Relaxed structures from a DFT study of Te on Ga's site in free-standing monolayer GaTe

They can include metastable forms and reference structures, such as a clean host or a free molecule. Learned potentials proposed many of the starting structures, and made any amorphous part.

A slab (Ga127Te129, charge -1), relaxed in r2SCAN+rVV10:
256
Lattice="32.5154 0 0 -16.2577 28.1592 0 0 0 21" pbc="T T F"
Te 14.006 26.872 7.469
Te 20.303 2.35 7.845
Te 24.371 2.359 7.811
Te 28.468 2.416 7.828
Te -0.022 2.453 7.755
Te 22.339 5.878 7.836
Te 26.41 5.895 7.819
Te -4.06 9.405 7.843
Te 20.31 9.394 7.849
Te 24.38 9.402 7.841
Te -6.095 12.918 7.848
Te 12.19 23.427 7.81
Te 4.054 23.463 7.846
Te 8.114 23.454 7.819
Te -14.156 26.968 7.836
Te 6.071 26.989 7.829
Te 10.096 26.982 7.776
Te 12.163 2.341 7.914
Te 16.235 2.347 7.873
Te 6.074 5.826 7.946
Te -2.033 5.875 7.918
Te 10.137 5.85 7.921
Te 14.203 5.861 7.885
Te 18.271 5.869 7.856
Te 0.008 9.371 7.893
Te 4.055 9.356 7.907
Te 8.114 9.361 7.909
Te 12.178 9.375 7.887
Te 16.243 9.385 7.867
Te -2.024 12.905 7.87
Te 2.036 12.893 7.884
Te 6.092 12.887 7.885
Te 10.155 12.895 7.88
Te 14.219 12.903 7.87
Te 18.283 12.912 7.86
Te 22.348 12.919 7.851
Te -8.124 16.434 7.861
Te -4.06 16.433 7.867
Te 0.004 16.424 7.868
Te 4.066 16.417 7.869
Te 8.127 16.413 7.866
Te 12.198 16.427 7.87
Te 16.261 16.432 7.871
Te 20.321 16.441 7.872
Te 2.031 19.943 7.863
Te 6.096 19.937 7.853
Te 10.164 19.931 7.852
Te -10.15 19.957 7.889
Te -6.099 19.959 7.895
Te -2.033 19.95 7.875
Te 14.247 19.96 7.865
Te 18.3 19.964 7.885
Te -8.144 23.485 7.948
Te -4.076 23.473 7.905
Te -0.009 23.468 7.871
Te -6.122 26.983 7.924
Te -2.05 26.987 7.89
Te 2.015 26.988 7.858
Te 8.09 2.336 7.955
Te 2.024 5.805 7.994
Te -12.198 23.491 8.013
Te 16.34 23.524 7.992
Te 4.023 2.287 8.112
Te -10.228 27.001 8.094
Ga 16.037 28.119 8.542
Ga 28.433 0.006 8.935
Ga 10.165 24.632 9.047
Ga 14.205 24.697 9.046
Ga 16.248 0 9.132
Ga 20.31 0.003 9.104
Ga 24.365 0.012 9.071
Ga 14.206 3.515 9.148
Ga 18.276 3.522 9.115
Ga 22.347 3.527 9.087
Ga 26.402 3.544 9.071
Ga 16.242 7.038 9.127
Ga 20.311 7.045 9.104
Ga 24.381 7.05 9.09
Ga 28.431 7.064 9.116
Ga 10.147 10.549 9.148
Ga -6.095 10.568 9.102
Ga -2.029 10.554 9.13
Ga 14.213 10.557 9.132
Ga 18.281 10.564 9.116
Ga 22.348 10.569 9.103
Ga -8.128 14.085 9.11
Ga -4.061 14.081 9.117
Ga 0.005 14.077 9.131
Ga 4.064 14.072 9.138
Ga 8.123 14.07 9.135
Ga 12.189 14.079 9.129
Ga 16.253 14.084 9.124
Ga 20.318 14.089 9.117
Ga -10.153 17.606 9.13
Ga -6.094 17.602 9.131
Ga -2.027 17.601 9.128
Ga 2.036 17.597 9.125
Ga 6.098 17.594 9.121
Ga 10.158 17.593 9.121
Ga 14.232 17.614 9.126
Ga 18.29 17.618 9.135
Ga -4.061 21.122 9.149
Ga 0.002 21.12 9.128
Ga 4.067 21.119 9.111
Ga 8.133 21.117 9.099
Ga 12.197 21.111 9.112
Ga -2.035 24.64 9.147
Ga 2.029 24.641 9.116
Ga 6.094 24.641 9.087
Ga 8.13 0.002 9.24
Ga -2.009 3.52 9.2
Ga 10.13 3.506 9.192
Ga -0.004 7.038 9.195
Ga 4.058 7.021 9.21
Ga 8.103 7.017 9.186
Ga 12.175 7.031 9.156
Ga 2.03 10.547 9.159
Ga 6.081 10.542 9.159
Ga -12.182 21.109 9.182
Ga -8.131 21.126 9.174
Ga 16.27 21.133 9.159
Ga -6.101 24.642 9.192
Ga -4.082 28.151 9.168
Ga 1.952 3.458 9.318
Ga 6.08 3.505 9.268
Ga -10.159 24.624 9.282
Ga -14.194 24.74 9.352
Ga -12.297 28.115 9.424
Te 16.484 27.475 10.963
Ga 28.478 0.056 11.364
Ga 20.342 0.004 11.53
Ga 24.411 0.018 11.497
Ga 18.289 3.521 11.541
Ga 22.357 3.523 11.514
Ga 26.415 3.548 11.494
Ga 20.317 7.041 11.53
Ga 24.384 7.045 11.517
Ga -4.073 7.074 11.536
Ga -6.098 10.57 11.528
Ga 18.285 10.561 11.542
Ga 22.35 10.564 11.529
Ga -8.124 14.074 11.536
Ga -4.062 14.079 11.544
Ga 20.319 14.083 11.543
Ga 6.104 17.604 11.548
Ga 10.163 17.604 11.547
Ga 4.076 21.125 11.537
Ga 8.142 21.128 11.526
Ga 12.208 21.122 11.538
Ga 2.046 24.642 11.543
Ga 6.108 24.647 11.513
Ga 10.175 24.638 11.473
Ga 14.204 24.695 11.483
Ga 16.276 0 11.558
Ga -1.9 3.487 11.647
Ga 10.139 3.509 11.62
Ga 14.22 3.517 11.574
Ga -0.009 7.036 11.62
Ga 4.047 7.039 11.632
Ga 8.105 7.023 11.614
Ga 12.183 7.036 11.582
Ga 16.251 7.039 11.553
Ga -2.033 10.56 11.558
Ga 2.028 10.557 11.586
Ga 6.086 10.56 11.585
Ga 10.152 10.556 11.574
Ga 14.218 10.56 11.558
Ga 0.004 14.082 11.557
Ga 4.067 14.082 11.564
Ga 8.128 14.082 11.561
Ga 12.191 14.082 11.555
Ga 16.254 14.082 11.55
Ga -10.139 17.58 11.556
Ga -6.087 17.591 11.557
Ga -2.022 17.598 11.554
Ga 2.04 17.602 11.552
Ga 14.23 17.614 11.553
Ga 18.287 17.614 11.562
Ga -12.147 21.077 11.602
Ga -8.116 21.108 11.603
Ga -4.049 21.114 11.575
Ga 0.013 21.12 11.554
Ga 16.272 21.141 11.581
Ga -6.08 24.633 11.62
Ga -2.016 24.637 11.573
Ga -4.045 28.148 11.595
Ga 6.06 3.492 11.69
Ga -10.147 24.612 11.707
Ga -8.086 28.143 11.659
Ga 1.856 3.429 11.763
Ga -14.122 24.773 11.814
Ga -12.305 28.028 11.891
Te 14.301 27.106 12.628
Te 28.431 2.341 12.708
Te 10.237 27.002 12.692
Te 12.204 2.343 12.848
Te 16.269 2.347 12.816
Te 20.331 2.351 12.786
Te 24.393 2.356 12.763
Te -2.094 5.899 12.809
Te 14.23 5.868 12.828
Te 18.293 5.868 12.799
Te 22.353 5.868 12.776
Te 26.405 5.878 12.779
Te -4.086 9.412 12.807
Te -0.013 9.408 12.845
Te 8.125 9.392 12.843
Te 12.193 9.39 12.829
Te 16.258 9.388 12.808
Te 20.321 9.386 12.791
Te 24.381 9.39 12.78
Te -6.099 12.907 12.797
Te -2.034 12.913 12.808
Te 2.033 12.919 12.825
Te 6.1 12.918 12.828
Te 10.162 12.912 12.821
Te 14.224 12.908 12.813
Te 18.289 12.905 12.803
Te 22.354 12.905 12.794
Te -8.114 16.401 12.812
Te -4.053 16.42 12.81
Te 0.01 16.43 12.814
Te 4.073 16.436 12.812
Te 8.133 16.434 12.811
Te 12.195 16.432 12.807
Te 16.255 16.424 12.81
Te 20.324 16.422 12.806
Te -6.07 19.924 12.833
Te -2.009 19.94 12.821
Te 18.291 19.94 12.843
Te 2.051 19.951 12.806
Te 6.111 19.959 12.794
Te 10.166 19.956 12.795
Te 14.225 19.953 12.819
Te -4.028 23.452 12.845
Te 0.027 23.465 12.815
Te 4.086 23.474 12.79
Te 8.147 23.487 12.763
Te 12.186 23.484 12.762
Te 16.216 23.513 12.774
Te -1.994 26.983 12.833
Te 2.062 26.988 12.802
Te 6.132 26.993 12.772
Te 4.018 2.339 12.928
Te 8.139 2.34 12.917
Te 2.027 5.883 12.872
Te 6.087 5.874 12.902
Te 10.163 5.87 12.858
Te 4.063 9.409 12.861
Te -10.124 19.884 12.855
Te -12.133 23.338 12.928
Te -8.075 23.429 12.9
Te -10.066 26.973 12.933
Te -6.033 26.972 12.892
Te -0.084 2.493 13.176
Te -13.844 26.721 13.531

A slab (Ga71Te73, charge -2, net moment 1 μB), relaxed in rev-vdW-DF2:
144
Lattice="24.6431 0 0 -12.3216 21.3416 0 0 0 21" pbc="T T F"
Te 10.123 20.05 7.507
Te 0.014 2.524 7.553
Te -10.191 20.098 7.66
Te 12.318 2.368 7.845
Te 16.454 2.37 7.829
Te 6.146 5.904 7.844
Te 10.26 5.918 7.837
Te 14.38 5.92 7.828
Te 18.499 5.912 7.821
Te -4.101 9.491 7.818
Te 0.003 9.48 7.847
Te 4.098 9.478 7.826
Te 8.207 9.472 7.836
Te 12.322 9.475 7.822
Te 16.437 9.477 7.829
Te -2.058 13.047 7.842
Te 2.052 13.041 7.836
Te 6.156 13.035 7.815
Te 10.273 13.037 7.81
Te 14.376 13.039 7.811
Te -6.16 13.052 7.815
Te -4.125 16.614 7.849
Te -0.008 16.608 7.84
Te 4.105 16.6 7.824
Te 8.22 16.588 7.848
Te -2.074 20.159 7.838
Te 2.052 20.16 7.829
Te 8.183 2.369 7.852
Te -2.045 5.916 7.908
Te -8.243 16.616 7.908
Te 12.345 16.617 7.904
Te -6.213 20.18 7.934
Te 6.172 20.168 7.857
Te 4.039 2.349 8.014
Te 20.619 2.361 7.961
Te 2.046 5.884 7.955
Ga 24.561 -0.001 8.568
Ga 8.202 0.005 9.149
Ga 16.436 0 9.115
Ga 10.247 3.544 9.115
Ga 14.396 3.545 9.103
Ga 18.513 3.548 9.131
Ga -4.108 7.121 9.123
Ga 4.112 7.115 9.142
Ga 8.195 7.094 9.111
Ga 12.322 7.104 9.099
Ga 16.451 7.096 9.097
Ga -6.149 10.681 9.092
Ga -2.053 10.666 9.112
Ga 2.053 10.666 9.116
Ga 6.147 10.668 9.098
Ga 10.267 10.671 9.092
Ga 14.379 10.673 9.091
Ga -4.117 14.237 9.111
Ga -0.001 14.232 9.107
Ga 4.111 14.23 9.099
Ga 8.216 14.213 9.099
Ga 12.325 14.219 9.109
Ga 16.425 14.217 9.117
Ga -2.067 17.791 9.119
Ga 2.057 17.789 9.104
Ga 6.162 17.79 9.105
Ga 10.268 17.862 9.093
Ga -0.009 21.329 9.108
Ga 8.332 21.273 9.128
Ga -1.898 3.499 9.212
Ga 6.138 3.549 9.172
Ga -0.007 7.122 9.172
Ga -6.174 17.79 9.165
Ga -10.278 17.88 9.208
Ga 1.905 3.474 9.252
Ga -8.338 21.286 9.251
Te 24.28 0.479 11.045
Ga -6.148 10.685 11.55
Ga 14.379 10.675 11.548
Ga 6.124 3.541 11.624
Ga 10.249 3.544 11.574
Ga 14.398 3.545 11.562
Ga 18.527 3.545 11.583
Ga -4.093 7.139 11.575
Ga -0.015 7.116 11.628
Ga 4.109 7.145 11.592
Ga 8.197 7.097 11.57
Ga 12.324 7.105 11.554
Ga 16.452 7.096 11.556
Ga -2.053 10.671 11.572
Ga 2.054 10.673 11.575
Ga 6.155 10.684 11.556
Ga 10.269 10.675 11.55
Ga -8.2 14.227 11.568
Ga -4.114 14.236 11.57
Ga 0.002 14.235 11.563
Ga 4.114 14.233 11.557
Ga 8.216 14.229 11.553
Ga 12.331 14.231 11.561
Ga -6.179 17.793 11.62
Ga -2.062 17.79 11.578
Ga 2.062 17.79 11.563
Ga 6.168 17.793 11.561
Ga 10.275 17.893 11.573
Ga -4.114 21.328 11.601
Ga 0.001 21.328 11.566
Ga 4.122 21.336 11.569
Ga 8.364 21.25 11.601
Ga -1.832 3.433 11.697
Ga -10.262 17.967 11.692
Ga -8.406 21.23 11.732
Ga 1.862 3.486 11.753
Te 20.59 2.329 12.789
Te 12.329 2.369 12.826
Te 16.445 2.37 12.847
Te 10.272 5.927 12.833
Te 14.381 5.926 12.825
Te 18.492 5.929 12.849
Te -2.097 5.96 12.844
Te -4.12 9.515 12.847
Te 8.215 9.486 12.819
Te 12.324 9.48 12.819
Te 16.435 9.481 12.81
Te -6.156 13.032 12.844
Te 6.166 13.046 12.833
Te 10.27 13.035 12.831
Te 14.379 13.029 12.837
Te -2.052 13.052 12.833
Te 2.059 13.054 12.833
Te -8.231 16.562 12.836
Te 0.006 16.605 12.835
Te 4.111 16.598 12.834
Te 8.232 16.594 12.795
Te 12.309 16.604 12.79
Te 2.056 20.158 12.84
Te 6.163 20.158 12.817
Te 4.064 2.352 12.853
Te 8.215 2.369 12.875
Te 6.16 5.937 12.874
Te 2.087 5.977 12.852
Te 0.001 9.515 12.865
Te 4.123 9.524 12.858
Te -4.1 16.594 12.861
Te -6.152 20.17 12.86
Te -2.036 20.155 12.859
Te 10.171 20.04 13.096
Te -10.109 20.019 13.281
Te 0.005 2.831 13.493

A slab (Ga127Te129, charge -2, net moment 1 μB), relaxed in r2SCAN+rVV10:
256
Lattice="32.5154 0 0 -16.2577 28.1592 0 0 0 21" pbc="T T F"
Te 14.076 26.877 7.51
Te 0.015 2.498 7.583
Te -14.146 26.927 7.673
Te 16.253 2.345 7.831
Te 20.338 2.345 7.833
Te 24.425 2.346 7.836
Te 14.216 5.858 7.832
Te 18.292 5.86 7.823
Te 22.368 5.859 7.83
Te 26.443 5.851 7.834
Te -4.053 9.391 7.826
Te 4.053 9.378 7.843
Te 8.114 9.367 7.848
Te 12.184 9.374 7.827
Te 16.255 9.377 7.819
Te 20.328 9.377 7.815
Te 24.401 9.375 7.827
Te -6.093 12.91 7.814
Te -2.028 12.904 7.835
Te 2.032 12.901 7.84
Te 6.092 12.9 7.826
Te 10.156 12.895 7.819
Te 14.223 12.897 7.813
Te 18.292 12.899 7.81
Te 22.359 12.9 7.81
Te -8.127 16.431 7.813
Te -4.064 16.433 7.82
Te 0 16.43 7.822
Te 4.063 16.426 7.82
Te 8.127 16.421 7.813
Te 12.193 16.423 7.815
Te 16.259 16.422 7.814
Te 20.324 16.427 7.816
Te 6.097 19.947 7.817
Te 10.159 19.941 7.808
Te 14.233 19.948 7.811
Te -10.159 19.956 7.82
Te -6.104 19.959 7.833
Te -2.036 19.954 7.823
Te 2.031 19.951 7.819
Te 18.291 19.95 7.816
Te -4.08 23.477 7.842
Te -0.006 23.472 7.826
Te 4.066 23.472 7.823
Te 8.131 23.467 7.818
Te -2.046 26.99 7.836
Te 2.03 26.989 7.825
Te 6.104 26.989 7.825
Te 8.084 2.344 7.878
Te 12.168 2.344 7.853
Te 6.074 5.838 7.872
Te -2.022 5.853 7.938
Te 10.142 5.854 7.856
Te 0.005 9.376 7.864
Te -12.22 23.483 7.925
Te -8.151 23.483 7.859
Te 12.199 23.452 7.85
Te 16.285 23.489 7.913
Te -6.125 26.99 7.855
Te 10.172 26.999 7.86
Te 28.545 2.342 7.984
Te 2.023 5.821 7.991
Te -10.219 27.012 7.96
Te 3.986 2.326 8.052
Ga 16.169 28.146 8.531
Ga 24.399 0.001 9.103
Ga 10.123 3.506 9.121
Ga 14.214 3.511 9.092
Ga 18.298 3.512 9.082
Ga 22.39 3.509 9.088
Ga 26.457 3.513 9.13
Ga -4.063 7.05 9.123
Ga 8.098 7.016 9.117
Ga 12.18 7.028 9.094
Ga 16.256 7.029 9.079
Ga 20.333 7.03 9.077
Ga 24.417 7.02 9.087
Ga 10.149 10.548 9.085
Ga -6.08 10.561 9.079
Ga -2.028 10.552 9.106
Ga 2.03 10.552 9.115
Ga 6.079 10.552 9.096
Ga 14.22 10.552 9.075
Ga 18.295 10.553 9.069
Ga 22.367 10.551 9.071
Ga -8.125 14.083 9.067
Ga -4.063 14.082 9.078
Ga 0.001 14.082 9.088
Ga 4.063 14.079 9.084
Ga 8.125 14.077 9.075
Ga 12.19 14.076 9.07
Ga 16.258 14.077 9.067
Ga 20.327 14.078 9.066
Ga -10.159 17.611 9.072
Ga -6.099 17.606 9.076
Ga -2.032 17.605 9.078
Ga 2.032 17.603 9.077
Ga 6.098 17.601 9.072
Ga 10.159 17.602 9.069
Ga 14.229 17.609 9.07
Ga 18.29 17.611 9.072
Ga -8.142 21.133 9.1
Ga -4.07 21.127 9.088
Ga -0.002 21.124 9.079
Ga 4.067 21.124 9.075
Ga 8.136 21.124 9.074
Ga 12.196 21.105 9.083
Ga 16.262 21.118 9.1
Ga 20.318 21.109 9.109
Ga -6.117 24.647 9.115
Ga -2.04 24.643 9.09
Ga 2.033 24.642 9.08
Ga 6.108 24.644 9.081
Ga 10.166 24.645 9.09
Ga 14.224 24.716 9.084
Ga 12.308 28.089 9.118
Ga -4.087 28.152 9.104
Ga -0.005 28.156 9.086
Ga 4.074 28.153 9.084
Ga 8.109 0.006 9.156
Ga -1.868 3.46 9.236
Ga 6.065 3.511 9.19
Ga -0.008 7.048 9.186
Ga 4.068 7.042 9.152
Ga -10.176 24.646 9.168
Ga -14.236 24.737 9.208
Ga 1.874 3.436 9.283
Ga -12.327 28.103 9.262
Te 32.193 0.471 10.976
Ga 10.129 3.506 11.549
Ga 14.22 3.512 11.519
Ga 18.3 3.513 11.508
Ga 22.39 3.508 11.517
Ga 26.472 3.508 11.55
Ga 8.102 7.022 11.546
Ga 12.185 7.032 11.52
Ga 16.259 7.031 11.506
Ga 20.333 7.031 11.503
Ga 24.416 7.021 11.515
Ga -4.054 7.077 11.542
Ga -6.088 10.576 11.505
Ga -2.032 10.565 11.535
Ga 2.03 10.565 11.543
Ga 6.09 10.575 11.523
Ga 10.154 10.554 11.511
Ga 14.222 10.555 11.501
Ga 18.295 10.554 11.496
Ga 22.364 10.553 11.496
Ga -8.127 14.084 11.493
Ga -4.066 14.088 11.504
Ga 0.001 14.09 11.513
Ga 4.066 14.088 11.511
Ga 8.13 14.087 11.501
Ga 12.192 14.078 11.496
Ga 16.258 14.077 11.493
Ga 20.326 14.077 11.492
Ga -10.154 17.601 11.499
Ga -6.098 17.603 11.503
Ga -2.031 17.607 11.504
Ga 2.034 17.607 11.503
Ga 6.1 17.604 11.499
Ga 10.161 17.605 11.496
Ga 14.228 17.61 11.497
Ga 18.29 17.61 11.5
Ga -12.176 21.106 11.528
Ga -8.136 21.125 11.528
Ga -4.065 21.123 11.514
Ga 0.002 21.123 11.505
Ga 4.069 21.124 11.501
Ga 8.137 21.123 11.501
Ga 12.193 21.113 11.505
Ga 16.266 21.126 11.52
Ga -6.109 24.641 11.543
Ga -2.033 24.64 11.517
Ga 2.036 24.641 11.507
Ga 6.11 24.642 11.509
Ga 10.169 24.646 11.516
Ga 14.232 24.745 11.532
Ga -4.071 28.149 11.531
Ga 0.003 28.155 11.512
Ga 4.075 28.151 11.51
Ga 8.145 28.153 11.526
Ga 6.048 3.502 11.61
Ga -0.017 7.047 11.611
Ga 4.067 7.079 11.569
Ga -10.18 24.644 11.593
Ga -8.137 28.146 11.576
Ga 12.342 28.065 11.561
Ga -1.796 3.413 11.694
Ga -14.216 24.818 11.662
Ga -12.391 28.042 11.713
Ga 1.823 3.453 11.756
Te 28.506 2.301 12.737
Te 18.292 12.902 12.749
Te 22.357 12.903 12.749
Te 12.194 16.423 12.748
Te 16.258 16.417 12.749
Te 20.324 16.419 12.748
Te 12.204 23.45 12.732
Te 16.243 23.466 12.737
Te 4.014 2.323 12.822
Te 8.125 2.342 12.838
Te 12.194 2.343 12.782
Te 16.264 2.345 12.767
Te 20.334 2.344 12.761
Te 24.405 2.342 12.791
Te -2.085 5.92 12.81
Te 2.069 5.934 12.818
Te 6.092 5.879 12.838
Te 10.163 5.868 12.789
Te 14.229 5.865 12.771
Te 18.295 5.864 12.762
Te 22.36 5.865 12.763
Te 26.428 5.871 12.797
Te -4.084 9.435 12.795
Te -0.003 9.432 12.821
Te 4.08 9.439 12.815
Te 8.127 9.393 12.775
Te 12.194 9.387 12.767
Te 16.26 9.384 12.755
Te 20.326 9.384 12.754
Te 24.392 9.387 12.754
Te -6.105 12.924 12.76
Te -2.036 12.931 12.77
Te 2.035 12.933 12.775
Te 6.106 12.929 12.769
Te 10.162 12.908 12.759
Te 14.227 12.903 12.753
Te -8.127 16.421 12.756
Te -4.064 16.435 12.76
Te 0.002 16.442 12.765
Te 4.068 16.439 12.761
Te 8.132 16.43 12.756
Te -10.147 19.916 12.784
Te -6.091 19.942 12.767
Te -2.027 19.95 12.765
Te 6.099 19.947 12.755
Te 10.156 19.936 12.763
Te 14.225 19.936 12.769
Te 18.293 19.929 12.779
Te 2.036 19.952 12.76
Te -12.203 23.411 12.786
Te -8.119 23.451 12.811
Te -4.057 23.463 12.777
Te 0.005 23.467 12.766
Te 4.067 23.466 12.759
Te 8.129 23.458 12.766
Te -10.147 26.993 12.819
Te -6.074 26.979 12.811
Te -2.021 26.985 12.776
Te 2.035 26.985 12.767
Te 6.093 26.982 12.775
Te 10.161 26.983 12.76
Te 14.155 26.882 13.018
Te -14.061 26.832 13.253
Te -0.005 2.825 13.49
